Relaxed structures from a DFT study of an O vacancy near the interface of HfSiO4 on Si(001)

They can include metastable forms and reference structures, such as a clean host or a free molecule. Learned potentials proposed many of the starting structures, and made any amorphous part.

A periodic cell (H8Hf38O175Si246, charge +2), relaxed in HSE06:
467
Lattice="10.8885 10.8885 0 -10.8885 10.8885 0 -1.2979 0.0441 32.6726" pbc="T T T"
O 1.183 3.934 0.094
O 3.583 6.815 0.089
O 1.18 14.82 0.093
O 3.589 17.698 0.091
O -1.653 12.315 0.161
O 9.242 12.307 0.153
Si 0.244 5.227 0.479
Si 4.818 5.776 0.455
Si -5.26 10.249 0.47
Si 5.632 10.253 0.501
Si 0.241 16.115 0.472
Si 4.82 16.657 0.455
Si -3.468 8.652 0.647
Si -2.788 13.394 0.636
Si 8.106 13.384 0.628
Si 7.419 8.653 0.657
Si -0.549 11.239 0.716
Si 10.35 11.232 0.699
Si 2.552 18.812 0.736
Si 2.263 2.884 0.763
Si 2.55 7.926 0.751
Si 2.259 13.77 0.764
Si -1.572 4.181 1.732
Si -1.572 15.074 1.739
Si -4.449 6.873 1.807
Si 6.437 6.874 1.815
Si -4.408 12.132 1.771
Si 6.489 12.136 1.782
Si 3.834 4.147 1.909
Si -7.046 9.524 1.864
Si 3.841 9.524 1.883
Si -1.711 9.571 1.898
Si 9.186 9.572 1.892
Si 3.834 15.031 1.907
Si 1.03 1.411 2.059
Si 1.099 6.726 2.078
Si 1.028 12.304 2.069
Si 1.099 17.616 2.066
Si -3.013 5.483 3.095
Si -3.012 16.373 3.101
Si -0.343 8.172 3.233
Si -8.431 10.876 3.234
Si 2.455 10.88 3.246
Si -5.708 13.568 3.156
Si 5.182 13.57 3.159
Si -0.341 19.058 3.227
Si -0.325 2.846 3.294
Si -5.774 8.146 3.292
Si 5.116 8.145 3.305
Si -3.044 10.916 3.289
Si 7.854 10.914 3.289
Si -0.326 13.74 3.302
Si 2.5 5.422 3.395
Si 2.498 16.311 3.386
Si -4.338 14.967 4.498
Si 6.552 14.968 4.497
Si -1.711 6.811 4.566
Si -4.401 9.529 4.622
Si 1.066 9.519 4.576
Si 6.496 9.532 4.626
Si -7.094 12.266 4.574
Si -1.679 12.313 4.607
Si 3.798 12.27 4.581
Si 9.214 12.312 4.606
Si -1.705 17.703 4.568
Si 1.069 20.406 4.566
Si 1.069 4.096 4.686
Si 3.81 6.819 4.709
Si 1.071 14.992 4.688
Si 3.809 17.708 4.698
Si -0.29 10.915 5.917
Si 10.601 10.911 5.912
Si -5.682 16.304 5.944
Si 5.204 16.307 5.938
Si 2.43 2.698 5.978
Si -0.328 5.482 5.958
Si -3.04 8.16 5.963
Si 2.407 8.191 5.99
Si 7.855 8.163 5.967
Si -5.761 10.904 5.959
Si 5.135 10.909 5.961
Si 2.433 13.595 5.981
Si -3.029 13.652 5.957
Si 7.86 13.651 5.954
Si -0.321 16.378 5.964
Si 2.406 19.078 5.979
Si -1.666 4.105 7.324
Si -4.376 6.789 7.336
Si 1.035 6.828 7.315
Si -7.123 9.549 7.331
Si -1.654 9.544 7.272
Si 9.242 9.546 7.276
Si 3.775 9.555 7.334
Si -9.829 12.23 7.325
Si 1.06 12.24 7.326
Si -4.391 12.271 7.293
Si 6.504 12.276 7.3
Si -7.08 14.968 7.291
Si -1.664 15 7.322
Si 3.811 14.976 7.295
Si -4.369 17.679 7.337
Si 1.046 17.725 7.322
Si 2.425 5.451 8.624
Si -3.025 10.894 8.628
Si 7.868 10.893 8.633
Si 2.438 16.351 8.637
Si -0.307 2.72 8.668
Si -3.019 5.442 8.708
Si -5.762 8.163 8.673
Si -0.311 8.194 8.657
Si 5.138 8.168 8.674
Si -8.483 10.887 8.707
Si 2.416 10.9 8.704
Si -5.736 13.621 8.662
Si -0.302 13.624 8.668
Si 5.155 13.628 8.665
Si -3.01 16.336 8.709
Si -0.307 19.085 8.666
Si -1.69 1.357 10.018
Si 1.085 4.087 9.991
Si -7.12 6.806 10.047
Si -1.659 6.836 10.021
Si 3.756 6.801 10.015
Si -4.38 9.535 10.001
Si 1.043 9.522 10.036
Si 6.527 9.533 10.013
Si -7.091 12.265 10.009
Si -1.695 12.257 10
Si 3.804 12.28 10.018
Si -4.391 14.966 10.046
Si 1.086 15 9.995
Si -1.648 17.726 10.03
Si -4.394 4.079 10.061
Si -9.847 9.517 10.061
Si -0.279 5.459 11.328
Si -0.338 10.898 11.344
Si -3.067 2.674 11.413
Si -5.747 5.453 11.421
Si -8.489 8.149 11.426
Si -3.034 8.176 11.382
Si 2.406 8.158 11.392
Si -11.245 10.875 11.384
Si -5.73 10.908 11.357
Si 5.162 10.905 11.356
Si -8.424 13.641 11.358
Si -3.049 13.584 11.403
Si 2.469 13.672 11.353
Si -5.763 16.344 11.376
Si -0.269 16.364 11.355
Si -3.021 19.055 11.398
Si -1.656 4.092 12.639
Si -9.801 12.241 12.62
Si 1.075 12.281 12.589
Si -7.073 9.54 12.695
Si 3.811 9.538 12.683
Si -1.712 9.562 12.732
Si -1.652 14.997 12.65
Si -4.406 17.693 12.731
Si -4.384 6.83 12.774
Si 1.044 6.777 12.753
Si -4.43 12.234 12.803
Si 6.457 12.212 12.831
Si -7.073 14.974 12.773
Si 3.798 14.998 12.811
Si 1.047 17.676 12.815
Si -1.702 20.417 12.799
Si -0.29 2.706 13.918
Si 2.415 10.937 13.929
Si -0.239 13.646 13.92
Si -0.348 8.178 14.044
Si -8.46 10.905 13.989
Si -3.047 16.28 14.027
Si -3.025 5.355 14.069
Si 2.462 5.462 14.117
Si -5.736 8.24 14.129
Si 5.145 8.203 14.089
Si 7.763 10.794 14.213
Si -3.07 10.866 14.166
Si -5.743 13.63 14.208
Si 5.104 13.598 14.208
Si 2.449 16.352 14.198
Si -0.35 19.041 14.155
Si 1.08 9.566 15.247
Si -1.615 12.334 15.248
Si -1.635 1.366 15.267
Si 1.105 4.002 15.358
Si -1.82 6.951 15.438
Si -9.754 9.539 15.377
Si 1.05 14.918 15.426
Si -1.831 17.703 15.434
Si 3.834 6.828 15.464
Si -7.045 6.871 15.531
Si 3.628 12.234 15.471
Si -7.229 12.268 15.462
Si -4.349 4.037 15.553
Si -4.293 14.947 15.551
Si 6.412 9.428 15.702
Si -4.395 9.514 15.652
Si -0.73 5.101 16.164
Si -0.178 11.047 16.51
Si 2.525 8.386 16.637
Si -11.035 11.052 16.575
Si -0.511 16.189 16.574
Si -5.285 5.864 16.696
Si -5.305 16.732 16.676
Si -2.65 2.845 16.751
Si -8.151 8.537 16.809
Si 4.67 10.636 16.811
Si -6.007 10.817 16.82
Si -2.533 13.846 16.781
Si -3.627 7.575 16.884
Si -8.88 13.292 16.864
Si 1.986 13.271 16.859
Si -3.604 18.4 16.901
O -1.617 4.129 17.083
O 0.855 12.116 17.234
O -1.534 15.082 17.225
O -10.009 12.15 17.302
O 3.504 9.551 17.362
O -7.054 9.668 17.523
H -0.916 10.302 17.564
H -0.898 21.213 17.625
O 1.465 7.619 17.662
O 0.298 17.065 17.68
H -5.72 16.319 18.037
H -5.642 5.511 18.091
O 5.176 11.496 18.135
O -5.545 11.746 18.096
O -2.648 12.935 18.101
O 8.151 12.915 18.12
O -8.795 8.203 18.273
O -8.52 13.851 18.332
O 2.376 13.702 18.374
O -3.246 7.597 18.472
O -3.271 18.404 18.515
O 3.908 7.723 19.311
Hf 0.617 18.05 19.3
Hf 0.632 7.263 19.35
O -7.714 11.572 19.633
Si 4.733 11.833 19.639
Si -6.089 11.947 19.602
O -0.972 5.921 19.769
O -0.9 8.63 19.765
O -11.183 11.362 19.825
O -0.167 11.363 19.846
O 3.14 11.409 19.83
O -0.941 19.456 19.778
Hf -7.661 9.435 19.871
Hf -1.986 12.623 19.94
Hf -2.016 1.748 19.958
O -0.075 3.286 20.047
Hf -9.325 13.01 19.995
O -1.047 16.774 20.036
O -6.714 7.749 20.07
Hf 1.565 12.985 20.066
O 1.415 9.128 20.158
O 5.086 13.298 20.196
O -5.804 13.413 20.21
O -0.074 14.153 20.191
O 1.961 6.214 20.276
Hf -2.614 7.354 20.33
O -9.583 9.251 20.318
O -3.34 11.32 20.297
O 7.569 11.282 20.339
O 4.393 15.942 20.252
O -6.483 16.061 20.328
O 1.993 17.14 20.302
O -2.5 3.708 20.367
Si 3.553 6.534 20.361
Hf 3.447 9.353 20.415
Hf -2.606 18.182 20.363
Si -0.071 9.864 20.477
O -5.654 10.598 20.458
O -2.518 14.512 20.46
Si -0.197 20.751 20.495
Si -1.102 4.446 20.586
O 5.265 10.533 20.569
Si -1.141 15.279 20.748
Si 3.559 17.265 20.721
Si 4.311 14.512 21.014
Si -6.625 14.587 21.018
O 2.766 14.095 21.11
O -8.169 14.163 21.059
O -3.243 9.035 21.23
O 7.614 8.984 21.311
Si -4.238 10.4 21.416
Si 6.723 10.405 21.509
O -3.769 6.282 21.604
O 3.728 7.518 21.667
O -3.784 17.114 21.669
O -9.456 11.875 21.877
O -7.673 9.791 22.04
O -0.361 9.878 22.049
O 1.407 11.955 22.03
O -1.501 1.722 22.094
O -0.823 4.847 22.134
O -1.517 12.493 22.104
O -0.588 20.83 22.053
O -1.518 7.413 22.244
O -7.22 6.598 22.298
O 3.18 9.924 22.347
O -0.936 15.627 22.326
O -1.56 18.267 22.361
O -5.981 14.83 22.516
O 5.013 14.783 22.485
O -5.107 9.26 22.564
O -3.947 11.464 22.65
O 5.806 9.324 22.706
Si -8.179 11.211 22.701
O 6.994 11.518 22.689
Si 2.67 11.379 22.916
O -7.031 12.291 22.899
O 3.864 12.393 23.002
Si -1.144 6.097 23.123
Si -2.826 12.537 23.117
Si 8.105 12.618 23.141
Hf -3.491 8.045 23.155
Si -1.196 16.946 23.238
Hf -3.492 18.873 23.208
Hf -4.267 5.086 23.311
Hf -6.719 8.217 23.312
Hf -11.018 11.3 23.319
O -3.481 13.997 23.339
Hf -4.258 15.881 23.337
O -3.457 3.167 23.394
Hf -0.159 11.282 23.358
Hf 4.236 8.306 23.483
O 5.685 6.934 23.823
O -5.081 6.995 23.854
O -2.543 5.95 23.963
O 2.23 7.942 24.046
O -8.761 8.004 24.019
O 0.127 6.238 24.081
O -8.995 10.918 24.082
O -2.617 16.839 24.075
Hf -6.318 13.594 24.222
O 0.084 17.085 24.177
O 1.836 11.066 24.275
Hf 4.673 13.67 24.281
O -1.899 1.035 24.35
O -1.958 11.879 24.361
O -2.988 9.151 24.633
O 7.908 9.127 24.657
Si 1.399 6.814 24.876
Si 1.377 17.729 24.881
O -0.197 20.939 24.947
O -0.216 9.994 24.961
O -5.199 12.223 25.009
O 5.703 12.203 25.037
O -5.182 4.471 25.163
O 2.454 5.625 25.2
O -6.867 9.206 25.16
O 3.986 9.364 25.236
O -5.221 15.27 25.152
O 2.466 16.579 25.231
O -7.872 13.99 25.356
O 3.083 14.058 25.368
Hf -9.102 9.45 25.729
Hf 1.753 9.46 25.795
Hf -2.004 10.31 25.828
Hf 8.902 10.341 25.804
Si 2.536 4.378 26.233
O 0.994 7.674 26.176
Si 2.56 15.316 26.238
O 0.979 18.598 26.183
Si -4.961 11.995 26.57
Si 5.951 12.03 26.601
Si -6.338 9.279 26.697
Si 4.537 9.363 26.77
O -3.436 11.554 26.912
O 7.485 11.601 26.916
O -1.025 1.182 26.963
O 1.085 4.286 26.955
O -1.056 12.051 26.972
O 1.106 15.175 26.953
O -5.21 8.187 27.087
O 5.635 8.219 27.079
O -5.83 10.754 27.062
Hf -5.139 4.493 27.249
O -9.647 10.669 27.192
O 5.102 10.802 27.167
Hf -5.158 15.322 27.24
O 1.143 10.582 27.286
O -5.229 13.394 27.293
O 5.663 13.453 27.265
O -1.895 9.159 27.423
O -7.279 15.507 27.447
O -1.889 20.084 27.407
O -7.716 9.115 27.506
O 3.621 15.554 27.467
O 3.152 9.165 27.554
O -3.247 15.621 27.747
O -3.228 4.757 27.764
Si -10.645 11.677 27.828
Si 0.193 11.669 27.868
O -9.736 12.919 28.415
O 1.141 12.9 28.403
Si -5.075 7.681 28.649
Si 5.797 7.683 28.633
O -5.699 17.063 28.639
O -5.686 6.176 28.674
Hf -2.492 11.995 28.69
Hf 8.446 12.003 28.687
Hf 0.617 4.107 28.805
Hf 0.609 14.991 28.792
O -1.3 3.218 28.9
Si -2.4 8.895 28.928
O -1.312 14.101 28.881
Si -2.396 19.798 28.908
Si -2.217 4.609 29.017
O -3.494 7.693 29.026
Si -2.227 15.491 28.996
O -3.505 18.604 28.988
O -0.897 5.613 29.094
O 3.55 11.745 29.099
O -7.332 11.753 29.082
O -0.909 16.496 29.071
O -11.442 11.191 29.184
O -0.608 11.229 29.233
O -3.041 10.272 29.466
O 7.874 10.287 29.469
O -5.608 14.733 29.534
O 5.28 14.73 29.537
O -5.971 8.605 29.594
O 4.9 8.591 29.597
Si -8.56 12.598 29.596
Si 2.315 12.59 29.593
Hf 3.69 5.065 29.725
O 1.637 5.728 29.658
Hf -7.529 9.806 29.7
Hf 3.348 9.807 29.748
Hf 3.687 15.944 29.724
O 1.625 16.607 29.657
O -1.072 8.52 29.845
O -3.719 12.976 29.788
O 7.183 12.981 29.755
O -1.074 19.4 29.824
O -9.26 8.799 29.937
O -8.462 14.212 29.903
O 2.412 14.203 29.893
O 1.621 8.787 29.972
O -3.147 15.443 30.336
Si -4.324 3.403 30.429
O -3.143 4.548 30.352
Hf 0.194 7.026 30.44
Si -4.328 14.303 30.438
Hf 0.181 17.907 30.423
O -9.292 11.565 30.616
O 1.586 11.551 30.611
Hf -10.681 10.107 30.758
Hf 0.185 10.107 30.776
O 3.978 5.396 31.609
O -7.037 10.269 31.59
O 3.853 10.275 31.622
O 3.974 16.27 31.611
O -0.941 16.986 31.739
O -0.933 6.105 31.752
H -4.342 8.295 31.952
H 6.528 8.302 31.954
O -4.77 14.088 31.965
O 6.119 14.059 31.953
O 0.403 8.436 32.09
O -11.919 10.795 32.062
O -1.039 10.797 32.084
O 0.416 19.313 32.064
H -9.232 13.116 32.335
H 1.646 13.108 32.335

A periodic cell (H8Hf38O175Si246, charge +1, net moment 1 μB), relaxed in HSE06:
467
Lattice="10.8885 10.8885 0 -10.8885 10.8885 0 -1.2979 0.0441 32.6726" pbc="T T T"
O 1.19 3.941 0.093
O 3.592 6.821 0.088
O 1.188 14.823 0.096
O 3.595 17.704 0.09
O -1.643 12.32 0.163
O 9.248 12.313 0.155
Si 4.822 5.776 0.449
Si 0.244 5.229 0.479
Si -5.26 10.249 0.462
Si 5.63 10.251 0.485
Si 0.243 16.114 0.475
Si 4.823 16.659 0.452
Si -3.463 8.66 0.646
Si -2.783 13.395 0.636
Si 8.107 13.386 0.631
Si 2.552 7.928 0.743
Si 7.424 8.66 0.652
Si -0.543 11.241 0.716
Si 10.352 11.235 0.702
Si 2.553 18.813 0.734
Si 2.271 2.891 0.761
Si 2.269 13.775 0.766
Si -1.569 4.184 1.734
Si -1.568 15.076 1.742
Si -4.443 6.878 1.802
Si 6.444 6.878 1.808
Si -4.404 12.134 1.77
Si 6.489 12.136 1.778
Si 3.84 4.154 1.91
Si -7.044 9.528 1.861
Si 3.843 9.528 1.876
Si -1.707 9.579 1.902
Si 9.187 9.578 1.897
Si 3.839 15.039 1.912
Si 1.038 1.416 2.055
Si 1.103 6.73 2.075
Si 1.036 12.307 2.067
Si 1.103 17.618 2.068
Si -3.005 5.493 3.095
Si -3.004 16.383 3.102
Si -0.334 8.18 3.234
Si -8.421 10.887 3.233
Si 2.465 10.887 3.246
Si -5.698 13.577 3.156
Si 5.191 13.577 3.16
Si -0.333 19.066 3.229
Si -0.316 2.852 3.293
Si -5.766 8.153 3.289
Si 5.123 8.152 3.3
Si -3.039 10.925 3.292
Si 7.856 10.922 3.291
Si -0.316 13.745 3.303
Si 2.506 5.431 3.396
Si 2.504 16.32 3.392
Si -4.329 14.977 4.5
Si 6.561 14.979 4.498
Si -1.702 6.821 4.568
Si -4.394 9.538 4.624
Si 1.076 9.529 4.579
Si 6.5 9.54 4.628
Si -7.085 12.276 4.576
Si -1.671 12.323 4.61
Si 3.807 12.279 4.584
Si 9.221 12.322 4.606
Si -1.698 17.713 4.573
Si 1.078 20.418 4.567
Si 1.076 4.106 4.687
Si 3.818 6.83 4.709
Si 1.078 15 4.694
Si 3.819 17.72 4.7
Si -0.279 10.927 5.921
Si 10.612 10.925 5.914
Si -5.672 16.318 5.947
Si 5.216 16.32 5.941
Si 2.44 2.711 5.981
Si -0.317 5.494 5.962
Si -3.029 8.172 5.966
Si 2.418 8.203 5.994
Si 7.864 8.176 5.971
Si -5.751 10.917 5.962
Si 5.145 10.92 5.967
Si 2.444 13.606 5.987
Si -3.019 13.665 5.961
Si 7.873 13.665 5.957
Si -0.313 16.39 5.971
Si 2.418 19.094 5.981
Si -1.655 4.12 7.331
Si -4.364 6.802 7.342
Si 1.046 6.841 7.32
Si -7.113 9.564 7.337
Si -1.643 9.556 7.277
Si 3.785 9.568 7.342
Si 9.253 9.562 7.279
Si -9.82 12.246 7.33
Si -4.381 12.285 7.298
Si 1.072 12.252 7.333
Si 6.517 12.291 7.303
Si -7.071 14.983 7.295
Si -1.655 15.012 7.332
Si 3.824 14.991 7.299
Si -4.36 17.692 7.343
Si 1.057 17.743 7.324
Si 2.437 5.467 8.632
Si -3.014 10.908 8.632
Si 7.886 10.915 8.638
Si 2.451 16.372 8.636
Si -0.292 2.739 8.676
Si -3.004 5.46 8.716
Si -5.748 8.18 8.678
Si -0.299 8.209 8.664
Si 5.151 8.183 8.683
Si -8.471 10.906 8.714
Si 2.428 10.914 8.714
Si -5.726 13.638 8.668
Si -0.289 13.636 8.678
Si 5.174 13.648 8.671
Si -3.002 16.353 8.719
Si -0.292 19.108 8.671
Si -1.675 1.381 10.03
Si 1.098 4.109 10.003
Si 3.767 6.818 10.026
Si -1.644 6.853 10.033
Si 1.058 9.534 10.047
Si -4.365 9.55 10.01
Si 6.545 9.554 10.015
Si -7.08 12.286 10.019
Si -1.682 12.265 10.01
Si 3.823 12.299 10.02
Si 1.102 15.022 9.996
Si -1.632 17.748 10.033
Si -4.376 4.099 10.073
Si -7.108 6.824 10.051
Si -9.836 9.544 10.073
Si -4.385 14.983 10.056
Si -0.261 5.483 11.346
Si 2.491 13.699 11.35
Si -3.038 2.708 11.431
Si -5.731 5.48 11.427
Si -8.474 8.171 11.429
Si -3.022 8.192 11.395
Si 2.418 8.171 11.41
Si -11.223 10.913 11.402
Si -5.718 10.926 11.362
Si -0.327 10.903 11.359
Si 5.19 10.932 11.358
Si -3.04 13.596 11.408
Si -8.412 13.662 11.371
Si -5.759 16.358 11.392
Si -0.254 16.385 11.357
Si -2.998 19.083 11.402
Si 1.093 12.306 12.574
Si -1.639 15.012 12.646
Si -1.636 4.131 12.669
Si -7.064 9.564 12.702
Si 3.838 9.562 12.677
Si -9.799 12.294 12.655
Si -4.385 17.716 12.724
Si -4.368 6.846 12.79
Si 1.058 6.797 12.784
Si -1.694 9.561 12.759
Si -4.417 12.249 12.813
Si 6.482 12.242 12.84
Si -7.075 14.995 12.799
Si 3.822 15.018 12.816
Si 1.061 17.697 12.818
Si -1.681 20.45 12.807
Si 2.449 10.979 13.908
Si -0.226 13.658 13.911
Si -0.25 2.786 13.972
Si -8.451 10.933 13.994
Si -3.035 16.294 14.021
Si -2.993 5.408 14.091
Si -0.34 8.179 14.094
Si 5.182 8.235 14.081
Si -5.725 8.263 14.131
Si 2.46 5.473 14.164
Si 7.803 10.843 14.228
Si -3.061 10.875 14.175
Si -5.74 13.637 14.217
Si 5.141 13.636 14.223
Si 2.463 16.369 14.198
Si -0.334 19.065 14.16
Si 1.124 9.606 15.214
Si -1.592 12.341 15.244
Si -1.602 1.431 15.286
Si 3.868 6.863 15.445
Si -9.743 9.567 15.385
Si 1.063 14.927 15.417
Si -1.816 17.715 15.425
Si 1.067 4.088 15.467
Si -7.03 6.884 15.529
Si -1.761 6.886 15.493
Si -7.226 12.281 15.482
Si 3.658 12.264 15.466
Si -4.282 14.959 15.545
Si -4.3 4.074 15.565
Si -4.384 9.524 15.665
Si 6.454 9.459 15.696
Si -0.141 11.058 16.499
Si 2.592 8.455 16.598
Si -11.018 11.089 16.584
Si -0.507 16.189 16.562
Si -0.528 5.292 16.687
Si -5.26 5.894 16.694
Si -5.29 16.751 16.665
Si -2.586 2.922 16.789
Si -8.148 8.538 16.806
Si 4.723 10.678 16.803
Si -6.007 10.817 16.823
Si -2.525 13.847 16.77
Si -3.583 7.589 16.876
Si -8.87 13.333 16.877
Si 2.005 13.288 16.855
Si -3.588 18.412 16.888
O -1.585 4.169 17.226
O -1.528 15.083 17.22
O 0.874 12.132 17.252
O -9.993 12.174 17.341
O 3.572 9.591 17.364
O -7.052 9.663 17.528
H -0.884 10.289 17.531
O 1.536 7.735 17.613
H -0.891 21.233 17.616
O 0.299 17.064 17.669
H -5.696 16.341 18.029
H -5.634 5.543 18.086
O 5.212 11.536 18.131
O -5.561 11.744 18.108
O -2.65 12.924 18.082
O 8.155 12.914 18.114
O -8.796 8.193 18.269
O 2.389 13.726 18.368
O -8.508 13.857 18.364
O -3.262 7.595 18.485
O -3.262 18.394 18.504
Hf 0.515 7.104 19.112
O 3.949 7.689 19.285
Hf 0.609 18.036 19.296
O -7.745 11.546 19.637
Si 4.728 11.815 19.633
Si -6.122 11.927 19.607
O -0.901 8.532 19.717
O -1.095 5.848 19.844
O -11.199 11.328 19.827
O -0.206 11.302 19.812
O 3.132 11.399 19.788
O -0.958 19.428 19.778
Hf -7.676 9.412 19.864
Hf -2.001 12.576 19.921
Hf -2.049 1.707 19.95
Hf 1.553 12.946 20.024
Hf -9.368 12.985 19.977
O -1.055 16.741 20.026
O -0.138 3.242 20.079
O 1.905 6.181 20.08
O -6.73 7.726 20.078
O 1.41 9.105 20.064
O 5.075 13.273 20.215
O -5.846 13.389 20.225
O -0.087 14.114 20.176
Si 3.486 6.502 20.289
Hf -2.637 7.316 20.336
O -9.601 9.215 20.317
Hf 3.392 9.313 20.342
O 7.546 11.229 20.322
O -3.372 11.29 20.279
O 4.369 15.914 20.251
O -6.549 16.027 20.315
O 1.976 17.116 20.295
O -2.572 3.625 20.439
Si -0.067 9.783 20.411
O -2.527 14.471 20.449
Hf -2.616 18.148 20.352
O 5.238 10.5 20.547
O -5.685 10.571 20.456
Si -0.213 20.72 20.496
Si -1.182 4.382 20.643
Si -1.152 15.242 20.734
Si 3.54 17.239 20.719
Si 4.279 14.484 21.01
Si -6.684 14.562 21.015
O -8.223 14.127 21.077
O 2.737 14.056 21.093
O -3.256 9.012 21.242
O 7.587 8.941 21.304
Si -4.261 10.368 21.405
Si 6.686 10.361 21.485
O -3.811 6.249 21.621
O 3.599 7.46 21.626
O -3.802 17.07 21.65
O -9.494 11.844 21.877
O -7.705 9.764 22.04
O -0.362 9.812 21.99
O 1.384 11.917 21.995
O -1.536 1.67 22.107
O -1.539 12.443 22.08
O -0.608 20.789 22.053
O -0.886 4.783 22.19
O -7.252 6.57 22.298
O -1.568 7.377 22.281
O 3.157 9.888 22.296
O -0.952 15.596 22.315
O -1.59 18.233 22.356
O -6.024 14.805 22.511
O 4.965 14.762 22.488
O -5.138 9.226 22.556
O -3.974 11.432 22.638
O 5.763 9.271 22.676
Si -8.218 11.182 22.698
O 6.953 11.469 22.672
Si 2.646 11.334 22.877
O -7.067 12.257 22.904
O 3.834 12.353 22.998
Si -2.846 12.501 23.096
Si 8.056 12.573 23.137
Si -1.193 6.057 23.152
Hf -3.527 8.015 23.161
Si -1.226 16.911 23.23
Hf -3.536 18.834 23.193
Hf -4.303 5.058 23.306
Hf -6.751 8.19 23.306
Hf -0.183 11.212 23.3
Hf -11.058 11.271 23.311
O -3.502 13.961 23.316
Hf -4.286 15.844 23.303
O -3.517 3.118 23.396
Hf 4.174 8.255 23.421
O 5.634 6.887 23.777
O -5.121 6.966 23.861
O -2.592 5.912 23.994
O 2.173 7.914 24.033
O -8.797 7.978 24.015
O 0.081 6.193 24.11
O -9.032 10.889 24.081
O -2.651 16.799 24.061
O 1.808 11.009 24.233
Hf -6.349 13.566 24.21
O 0.047 17.057 24.182
O -1.973 11.838 24.334
Hf 4.648 13.634 24.266
O 8.935 11.878 24.352
O -3.032 9.125 24.643
O 7.868 9.079 24.654
Si 1.361 6.782 24.878
O -0.243 9.947 24.932
Si 1.346 17.701 24.878
O -0.231 20.907 24.947
O -5.221 12.204 25.003
O 5.689 12.179 25.03
O -5.239 15.239 25.142
O -5.215 4.437 25.17
O 2.433 5.603 25.194
O -6.904 9.182 25.16
O 3.959 9.299 25.205
O 2.44 16.553 25.223
O -7.895 13.966 25.355
O 3.063 14.03 25.366
Hf -9.136 9.425 25.72
Hf 1.728 9.427 25.766
Hf -2.02 10.286 25.806
Hf 8.864 10.299 25.792
Si 2.519 4.357 26.228
O 0.972 7.646 26.181
Si 2.543 15.292 26.231
O 0.956 18.569 26.184
Si -4.978 11.973 26.561
Si 5.926 11.997 26.593
Si -6.365 9.259 26.693
Si 4.51 9.321 26.738
O -3.451 11.533 26.901
O 7.455 11.557 26.919
O 1.089 15.156 26.949
O -1.055 1.159 26.957
O 1.069 4.269 26.954
O -1.073 12.038 26.957
O -5.237 8.166 27.081
O 5.618 8.189 27.067
O -5.848 10.732 27.055
O 5.065 10.766 27.135
Hf -5.159 4.458 27.239
O 1.134 10.577 27.248
O -9.671 10.651 27.184
Hf -5.172 15.298 27.218
O -5.238 13.371 27.292
O 5.649 13.416 27.273
O -1.906 9.145 27.415
O -7.291 15.485 27.439
O -1.908 20.055 27.406
O -7.737 9.099 27.513
O 3.133 9.133 27.538
O 3.604 15.531 27.462
O -3.261 15.604 27.735
O -3.246 4.734 27.755
Si -10.671 11.658 27.818
Si 0.182 11.653 27.845
O -9.76 12.899 28.409
O 1.126 12.883 28.393
Si -5.093 7.659 28.64
Si 5.781 7.657 28.62
O -5.713 17.037 28.63
O -5.699 6.153 28.669
Hf -2.504 11.977 28.674
Hf 8.422 11.978 28.68
Hf 0.6 4.089 28.802
Hf 0.596 14.974 28.786
O -1.316 3.202 28.893
Si -2.415 8.881 28.916
O -1.325 14.087 28.87
Si -2.414 19.775 28.907
Si -2.233 4.593 29.006
O -3.51 7.679 29.014
Si -2.24 15.477 28.983
O -3.523 18.58 28.984
O -0.914 5.597 29.087
O -7.354 11.731 29.073
O 3.53 11.725 29.086
O -0.921 16.482 29.066
O -11.463 11.172 29.179
O -0.617 11.206 29.212
O -3.053 10.258 29.459
O 7.856 10.264 29.469
O -5.623 14.708 29.537
O 5.264 14.706 29.541
O -5.987 8.579 29.593
O 4.884 8.564 29.587
Si -8.581 12.578 29.587
Si 2.298 12.573 29.583
Hf 3.681 5.042 29.717
O 1.622 5.71 29.656
Hf -7.543 9.785 29.694
Hf 3.338 9.785 29.727
Hf 3.676 15.926 29.719
O 1.613 16.591 29.654
O -1.088 8.504 29.838
O -3.722 12.959 29.785
O 7.174 12.962 29.761
O -1.091 19.381 29.825
O -9.276 8.782 29.934
O -8.478 14.191 29.894
O 2.398 14.185 29.885
O 1.606 8.777 29.955
O -3.157 4.535 30.343
O -3.158 15.43 30.324
Si -4.335 3.388 30.428
Hf 0.181 7.014 30.428
Si -4.335 14.286 30.432
Hf 0.171 17.894 30.417
O 1.568 11.544 30.609
O -9.311 11.551 30.614
Hf -10.699 10.093 30.753
Hf 0.172 10.097 30.764
O 3.969 5.387 31.601
O -7.041 10.261 31.584
O 3.847 10.263 31.605
O 3.965 16.262 31.606
O -0.943 6.102 31.748
O -0.947 16.979 31.739
H -4.332 8.306 31.951
H 6.541 8.309 31.952
O -4.767 14.08 31.963
O 6.116 14.056 31.956
O 0.403 8.428 32.079
O -11.927 10.786 32.063
O -1.043 10.789 32.08
O 0.409 19.304 32.063
H -9.222 13.127 32.332
H 1.66 13.117 32.336
